Relaxed structures: P-62m CaAgP(10-10) on P-3m1 Li2CeP2(0001)

1 cell of CaAgP(10-10) on 2 of Li2CeP2(0001), with [0001] along [11-20]; the film is strained by +2.4% and −0.8% in the plane and −0.4% along its normal. The learned potential PET-MAD placed the film on the substrate, for up to three pairs of terminations. DFT then relaxed up to 6 Å on each side of the interface, with the rest of the substrate held and the rest of the film rigid, and the same atoms of each slab alone.

The interface (12 Ag, 12 Ca, 8 Ce, 16 Li and 28 P atoms), relaxed in r2SCAN+rVV10:
76
Lattice="4.1392 0 0 0 7.1693 0 0 0 61.44" pbc="T T F"
Li 2.075 1.203 6.505
Li 0.005 4.787 6.505
P 0.005 2.396 7.359
P 2.075 5.981 7.359
Ce 0.007 0.005 8.906
Ce 2.076 3.59 8.906
P 2.073 1.197 10.432
P 0.003 4.781 10.432
Li 0 2.39 11.386
Li 2.07 5.974 11.386
Li 2.07 1.195 12.986
Li 0 4.78 12.986
P 0 2.39 13.963
P 2.07 5.974 13.963
Ce 0 0 15.5
Ce 2.07 3.585 15.5
P 2.07 1.195 17.038
P 0 4.78 17.038
Li 0 2.39 18.015
Li 2.07 5.974 18.015
Li 2.07 1.195 19.615
Li 0 4.78 19.615
P 0 2.39 20.592
P 2.07 5.974 20.592
Ce 0 0 22.13
Ce 2.07 3.585 22.13
P 2.07 1.195 23.667
P 0 4.78 23.667
Li 0 2.39 24.644
Li 2.07 5.974 24.644
Li 2.07 1.195 26.245
Li 0 4.78 26.245
P 4.138 2.33 27.189
P 2.068 6.022 27.243
Ce 2.068 3.586 28.631
Ce 4.138 7.166 28.817
P 4.138 4.754 30.002
P 2.067 1.153 30.733
Li 4.136 2.672 31.146
Li 2.067 5.532 31.371
Ag 4.132 0.214 32.324
P 4.133 4.707 32.973
Ca 2.064 2.661 33.401
Ca 2.063 6.186 34.459
P 4.133 1.138 34.889
Ag 4.133 3.837 35.454
Ca 2.063 1.775 36.927
Ag 4.132 6.538 36.935
P 2.063 4.708 36.961
Ag 4.133 3.823 38.449
P 4.132 1.137 38.946
Ca 2.063 6.203 39.424
Ca 2.063 2.62 40.482
P 4.132 4.719 40.962
Ag 4.132 0.237 41.456
P 2.063 1.126 42.973
Ag 4.132 2.935 42.973
Ca 2.063 5.343 42.974
Ag 4.133 0.238 44.491
P 4.132 4.722 44.988
Ca 2.063 2.618 45.465
Ca 2.063 6.204 46.523
P 4.132 1.135 47.004
Ag 4.132 3.822 47.498
Ca 2.063 1.759 49.016
P 2.063 4.71 49.014
Ag 4.132 6.52 49.015
Ag 4.133 3.823 50.532
P 4.131 1.128 50.995
Ca 2.062 6.225 51.502
Ca 2.062 2.574 52.527
P 4.13 4.728 53.143
Ag 4.13 0.222 53.519
Ag 4.132 2.708 54.843
P 2.065 1.101 54.994
Ca 2.058 5.451 54.986

The strained slab of P-62m CaAgP(10-10) alone (12 Ag, 12 Ca and 12 P atoms), relaxed in r2SCAN+rVV10:
36
Lattice="4.1392 0 0 0 7.1693 0 0 0 35.84" pbc="T T F"
Ag 4.13 7.069 6.774
P 4.13 4.62 7.038
Ca 2.061 2.718 7.265
Ca 2.061 6.046 8.569
P 4.131 1.173 8.931
Ag 4.132 3.772 9.495
Ca 2.061 1.771 10.965
Ag 4.129 6.532 11.021
P 2.062 4.693 11.051
Ag 4.131 3.828 12.509
P 4.131 1.143 13.006
Ca 2.062 6.209 13.483
Ca 2.062 2.625 14.541
P 4.131 4.725 15.022
Ag 4.131 0.243 15.515
P 2.062 1.131 17.032
Ag 4.131 2.941 17.033
Ca 2.061 5.349 17.034
Ag 4.131 0.244 18.55
P 4.131 4.728 19.047
Ca 2.062 2.624 19.525
Ca 2.062 6.21 20.583
P 4.131 1.14 21.064
Ag 4.131 3.827 21.557
Ca 2.061 1.764 23.076
P 2.062 4.716 23.074
Ag 4.131 6.525 23.074
Ag 4.131 3.828 24.592
P 4.13 1.134 25.054
Ca 2.061 6.23 25.562
Ca 2.061 2.579 26.586
P 4.129 4.734 27.202
Ag 4.129 0.228 27.578
Ag 4.13 2.713 28.902
Ca 2.057 5.456 29.046
P 2.064 1.107 29.053

The interface (12 Ag, 12 Ca, 8 Ce, 16 Li and 28 P atoms), relaxed in r2SCAN+rVV10:
76
Lattice="4.1392 0 0 0 7.1693 0 0 0 64" pbc="T T F"
Li 2.075 1.203 7.644
Li 0.005 4.787 7.644
P 0.005 2.396 8.498
P 2.075 5.981 8.498
Ce 0.007 0.005 10.045
Ce 2.076 3.59 10.045
P 2.073 1.197 11.571
P 0.003 4.781 11.571
Li 0 2.39 12.525
Li 2.07 5.974 12.525
Li 2.07 1.195 14.125
Li 0 4.78 14.125
P 0 2.39 15.102
P 2.07 5.974 15.102
Ce 0 0 16.64
Ce 2.07 3.585 16.64
P 2.07 1.195 18.177
P 0 4.78 18.177
Li 0 2.39 19.154
Li 2.07 5.974 19.154
Li 2.07 1.195 20.754
Li 0 4.78 20.754
P 0 2.39 21.731
P 2.07 5.974 21.731
Ce 0 0 23.269
Ce 2.07 3.585 23.269
P 2.07 1.195 24.806
P 0 4.78 24.806
Li 0 2.39 25.784
Li 2.07 5.974 25.784
Li 2.07 1.195 27.384
Li 0 4.78 27.384
P 2.071 5.933 28.339
P 0.001 2.424 28.379
Ce 0.002 0.004 29.785
Ce 2.071 3.574 29.96
P 2.072 1.17 31.304
P 0.003 4.742 31.707
Li 2.074 6.072 32.288
Li 0.004 0.772 32.848
Ca 2.077 3.148 33.837
Ag 0.009 5.597 34.184
P 2.077 0.26 34.375
Ag 0.007 1.103 35.641
P 0.008 3.731 35.993
Ca 2.078 5.799 36.647
Ca 2.078 2.238 37.58
P 0.009 0.156 38.139
Ag 0.009 4.598 38.607
Ag 0.009 1.927 40.11
P 2.079 3.737 40.11
Ca 2.079 6.688 40.111
Ag 0.01 4.624 41.628
P 0.009 0.14 42.125
Ca 2.079 2.244 42.602
Ca 2.079 5.827 43.66
P 0.009 3.727 44.141
Ag 0.009 1.04 44.635
P 2.079 0.152 46.151
Ca 2.079 3.103 46.153
Ag 0.009 5.512 46.152
Ag 0.01 1.039 47.669
P 0.009 3.725 48.166
Ca 2.079 5.829 48.644
Ca 2.079 2.243 49.702
P 0.009 0.143 50.183
Ag 0.009 4.625 50.676
P 2.081 3.763 52.112
Ag 0.009 1.924 52.172
Ca 2.078 6.68 52.215
Ag 0.007 4.657 53.671
P 0.009 0.11 54.235
Ca 2.078 2.416 54.603
Ca 2.078 5.736 55.889
P 0.005 3.854 56.147
Ag 0.009 1.404 56.401

The strained slab of P-62m CaAgP(10-10) alone (12 Ag, 12 Ca and 12 P atoms), relaxed in r2SCAN+rVV10:
36
Lattice="4.1392 0 0 0 7.1693 0 0 0 35.84" pbc="T T F"
P 2.085 0.208 6.798
Ca 2.085 3.01 6.766
Ag 0.016 5.771 6.942
Ag 0.016 1.07 8.258
P 0.015 3.706 8.626
Ca 2.085 5.858 9.226
Ca 2.085 2.215 10.262
P 0.016 0.138 10.79
Ag 0.016 4.625 11.252
Ag 0.015 1.916 12.762
P 2.086 3.725 12.761
Ca 2.086 6.677 12.763
Ag 0.017 4.613 14.28
P 0.016 0.129 14.777
Ca 2.086 2.233 15.254
Ca 2.086 5.816 16.312
P 0.016 3.716 16.793
Ag 0.016 1.029 17.286
P 2.086 0.141 18.803
Ca 2.086 3.092 18.805
Ag 0.015 5.501 18.804
Ag 0.017 1.028 20.321
P 0.016 3.714 20.818
Ca 2.086 5.817 21.296
Ca 2.086 2.231 22.354
P 0.016 0.132 22.834
Ag 0.016 4.614 23.328
Ag 0.015 1.912 24.824
P 2.087 3.752 24.764
Ca 2.085 6.669 24.867
Ag 0.014 4.646 26.323
P 0.015 0.098 26.887
Ca 2.084 2.405 27.255
Ca 2.084 5.724 28.541
P 0.012 3.843 28.799
Ag 0.015 1.393 29.053

The interface (12 Ag, 12 Ca, 8 Ce, 16 Li and 28 P atoms), relaxed in r2SCAN+rVV10:
76
Lattice="4.1392 0 0 0 7.1693 0 0 0 64" pbc="T T F"
Li 2.075 1.203 7.506
Li 0.005 4.787 7.506
P 0.005 2.396 8.36
P 2.075 5.981 8.36
Ce 0.007 0.005 9.907
Ce 2.076 3.59 9.907
P 2.073 1.197 11.433
P 0.003 4.781 11.433
Li 0 2.39 12.387
Li 2.07 5.974 12.387
Li 2.07 1.195 13.987
Li 0 4.78 13.987
P 0 2.39 14.964
P 2.07 5.974 14.964
Ce 0 0 16.501
Ce 2.07 3.585 16.501
P 2.07 1.195 18.039
P 0 4.78 18.039
Li 0 2.39 19.016
Li 2.07 5.974 19.016
Li 2.07 1.195 20.616
Li 0 4.78 20.616
P 0 2.39 21.593
P 2.07 5.974 21.593
Ce 0 0 23.131
Ce 2.07 3.585 23.131
P 2.07 1.195 24.668
P 0 4.78 24.668
Li 0 2.39 25.645
Li 2.07 5.974 25.645
Li 2.07 1.195 27.246
Li 0 4.78 27.246
P 2.07 5.959 28.184
P 0.001 2.408 28.258
Ce 0.001 7.119 29.698
Ce 2.071 3.627 29.785
P 2.071 1.216 31.036
P 0.002 4.65 31.697
Li 0.002 2.091 31.892
Li 2.073 6.644 32.763
Ca 2.072 3.125 33.554
P 0.003 1.112 34.117
Ag 0.003 5.634 34.355
Ca 2.073 0.434 36.01
Ag 0.004 2.894 36.039
P 2.073 4.697 35.957
Ag 0.004 5.545 37.51
P 0.004 1.084 38.045
Ca 2.073 3.188 38.485
Ca 2.073 6.77 39.554
P 0.003 4.671 40.034
Ag 0.003 1.984 40.528
P 2.073 1.095 42.045
Ca 2.073 4.047 42.046
Ag 0.003 6.455 42.045
Ag 0.004 1.983 43.563
P 0.003 4.668 44.06
Ca 2.073 6.772 44.537
Ca 2.073 3.186 45.595
P 0.003 1.086 46.076
Ag 0.003 5.569 46.569
Ca 2.073 0.462 48.088
Ag 0.003 2.87 48.087
P 2.073 4.68 48.086
Ag 0.004 5.567 49.604
P 0.003 1.084 50.101
Ca 2.073 3.187 50.579
Ca 2.073 6.77 51.637
P 0.003 4.673 52.078
Ag 0.002 1.97 52.577
Ca 2.071 4.07 54.138
Ag 4.138 6.471 54.082
P 2.075 1.088 54.205
Ag 0.002 2.253 55.471
P 0 4.752 56.085
Ca 2.071 6.507 56.545

The strained slab of P-62m CaAgP(10-10) alone (12 Ag, 12 Ca and 12 P atoms), relaxed in r2SCAN+rVV10:
36
Lattice="4.1392 0 0 0 7.1693 0 0 0 36" pbc="T T F"
Ca 2.076 2.9 6.504
P 0.006 1.157 6.969
Ag 0.005 5.814 7.597
P 2.077 4.65 8.828
Ca 2.076 0.456 8.921
Ag 0.007 2.871 8.961
Ag 0.007 5.519 10.483
P 0.007 1.069 10.975
Ca 2.077 3.169 11.411
Ca 2.077 6.761 12.484
P 0.008 4.661 12.965
Ag 0.007 1.974 13.459
P 2.077 1.086 14.975
Ca 2.077 4.037 14.977
Ag 0.007 6.446 14.976
Ag 0.008 1.973 16.493
P 0.008 4.659 16.99
Ca 2.078 6.762 17.468
Ca 2.077 3.176 18.526
P 0.008 1.076 19.007
Ag 0.007 5.559 19.5
Ca 2.077 0.452 21.019
Ag 0.007 2.861 21.017
P 2.077 4.67 21.017
Ag 0.008 5.558 22.535
P 0.008 1.074 23.032
Ca 2.078 3.178 23.51
Ca 2.077 6.761 24.568
P 0.007 4.663 25.009
Ag 0.006 1.96 25.508
Ag 0.003 6.462 27.013
P 2.079 1.078 27.136
Ca 2.075 4.06 27.069
Ag 0.006 2.243 28.402
P 0.004 4.742 29.016
Ca 2.075 6.498 29.476
